Relaxed surfaces of HgCl2 (P-3m1)

Miller indices refer to the conventional cell with roughly a = 4.0 Å, c = 5.7 Å. A slab's termination, or an adsorbate's site, needn't be the most stable one. Unless it was free, the lattice is the bulk crystal's, which may come from another functional.

A (11-20) slab (36 Cl and 18 Hg atoms), relaxed in r2SCAN+rVV10 with the first 24 atoms held:
54
Lattice="5.6691 0 0 0 13.5197 0 0 0 31.7026" pbc="T T F"
Hg 0 0 12.924
Cl 4.235 2.253 12.924
Cl 1.434 4.507 12.924
Hg 0 6.76 12.924
Cl 4.235 9.013 12.924
Cl 1.434 11.266 12.924
Cl 1.434 1.127 14.876
Hg 0 3.38 14.876
Cl 4.235 5.633 14.876
Cl 1.434 7.886 14.876
Hg 0 10.14 14.876
Cl 4.235 12.393 14.876
Hg 0 0 16.827
Cl 4.235 2.253 16.827
Cl 1.434 4.507 16.827
Hg 0 6.76 16.827
Cl 4.235 9.013 16.827
Cl 1.434 11.266 16.827
Cl 1.434 1.127 18.778
Hg 0 3.38 18.778
Cl 4.235 5.633 18.778
Cl 1.434 7.886 18.778
Hg 0 10.14 18.778
Cl 4.235 12.393 18.778
Cl 1.37 8.295 6.402
Cl 4.299 11.985 6.402
Hg 0 10.14 6.554
Cl 4.385 1.934 8.596
Cl 1.283 4.826 8.597
Hg 0.051 6.805 8.794
Cl 4.271 8.695 8.78
Cl 1.399 11.585 8.779
Hg 5.617 13.474 8.794
Hg 5.667 3.379 10.816
Cl 1.407 1.318 10.927
Cl 4.261 5.442 10.929
Cl 1.427 8.077 10.93
Hg 0.001 10.14 10.912
Cl 4.242 12.202 10.929
Cl 4.262 2.062 20.776
Cl 1.427 4.697 20.774
Hg 5.668 6.759 20.79
Cl 4.242 8.823 20.773
Cl 1.408 11.457 20.774
Hg 0.002 0.001 20.887
Hg 0.052 3.425 22.908
Cl 4.271 5.315 22.923
Cl 1.399 8.204 22.923
Hg 5.618 10.094 22.908
Cl 1.284 1.446 23.106
Cl 4.386 12.073 23.106
Hg 0 6.76 25.149
Cl 1.37 4.914 25.3
Cl 4.299 8.605 25.301

A (0001) slab (6 Cl and 3 Hg atoms), relaxed in r2SCAN+rVV10 with the first 3 atoms held:
9
Lattice="3.9028 0 0 -1.9514 3.3799 0 0 0 28.3465" pbc="T T F"
Cl 1.951 1.127 12.739
Hg 0 0 14.173
Cl 0 2.253 15.607
Cl 1.951 1.127 6.934
Hg 0 0 8.401
Cl 0 2.253 9.861
Cl 1.951 1.127 18.486
Hg 0 0 19.945
Cl 0 2.253 21.412

A (10-13) slab (20 Cl and 10 Hg atoms), relaxed in r2SCAN+rVV10 with the first 12 atoms held:
30
Lattice="3.9028 0 0 1.9514 11.617 0 0 0 29.2891" pbc="T T F"
Cl 3.903 8.767 12.018
Hg 3.903 11.433 12.17
Cl 1.951 2.483 12.323
Cl 1.951 5.817 13.668
Hg 1.951 8.483 13.82
Cl 1.951 11.15 13.972
Cl 3.903 2.866 15.317
Hg 3.903 5.533 15.469
Cl 3.903 8.2 15.621
Cl 3.903 11.533 16.966
Hg 1.951 2.583 17.119
Cl 1.951 5.25 17.271
Cl 3.903 6.201 6.552
Cl 3.903 10.803 6.841
Hg 3.903 8.528 6.911
Cl 1.951 3.225 8.403
Hg 1.951 5.642 8.795
Cl 1.951 8.04 9.045
Cl 3.903 0.188 10.246
Hg 3.903 2.735 10.458
Cl 3.903 5.238 10.744
Cl 1.951 8.778 18.545
Hg 1.951 11.281 18.831
Cl 3.903 2.211 19.043
Cl 3.903 5.976 20.244
Hg 3.903 8.374 20.494
Cl 3.903 10.792 20.886
Cl 1.951 3.214 22.448
Hg 1.951 5.488 22.378
Cl 1.951 7.816 22.737

A (01-13) slab (20 Cl and 10 Hg atoms), relaxed in r2SCAN+rVV10 with the first 14 atoms held:
30
Lattice="3.9028 0 0 -1.9514 11.617 0 0 0 30.3887" pbc="T T F"
Cl 1.951 4.217 11.773
Cl 0 10.534 12.018
Hg 1.951 8.85 12.72
Cl 0 7.167 13.422
Cl 0 1.867 13.668
Hg 1.951 0.184 14.37
Cl 1.951 10.117 15.072
Cl 1.951 4.817 15.317
Hg 0 3.134 16.019
Cl 1.951 1.45 16.721
Cl 0 7.767 16.966
Hg 1.951 6.084 17.668
Cl 0 4.401 18.37
Cl 1.951 10.717 18.616
Cl 1.951 1.56 7.144
Cl 0 9.836 8.118
Hg 1.951 11.462 8.079
Cl 0 4.671 8.647
Hg 1.951 2.981 9.371
Cl 0 1.325 10.249
Cl 1.951 7.605 10.321
Hg 0 5.912 11.041
Hg 0 9.022 19.348
Cl 1.951 1.992 20.14
Cl 1.951 7.329 20.067
Hg 0 0.336 21.017
Cl 0 10.263 21.741
Hg 1.951 3.473 22.31
Cl 0 5.098 22.271
Cl 0 1.757 23.244

A (0001) slab (8 Cl and 4 Hg atoms), relaxed in r2SCAN+rVV10 with the first 4 atoms held:
12
Lattice="3.9028 0 0 -1.9514 3.3799 0 0 0 34.0156" pbc="T T F"
Hg 0 0 14.173
Cl 0 2.253 15.607
Cl 1.951 1.127 18.408
Hg 0 0 19.842
Cl 1.951 1.127 6.919
Hg 0 0 8.384
Cl 0 2.253 9.844
Cl 1.951 1.127 12.707
Cl 0 2.253 21.309
Cl 1.951 1.127 24.171
Hg 0 0 25.631
Cl 0 2.253 27.097
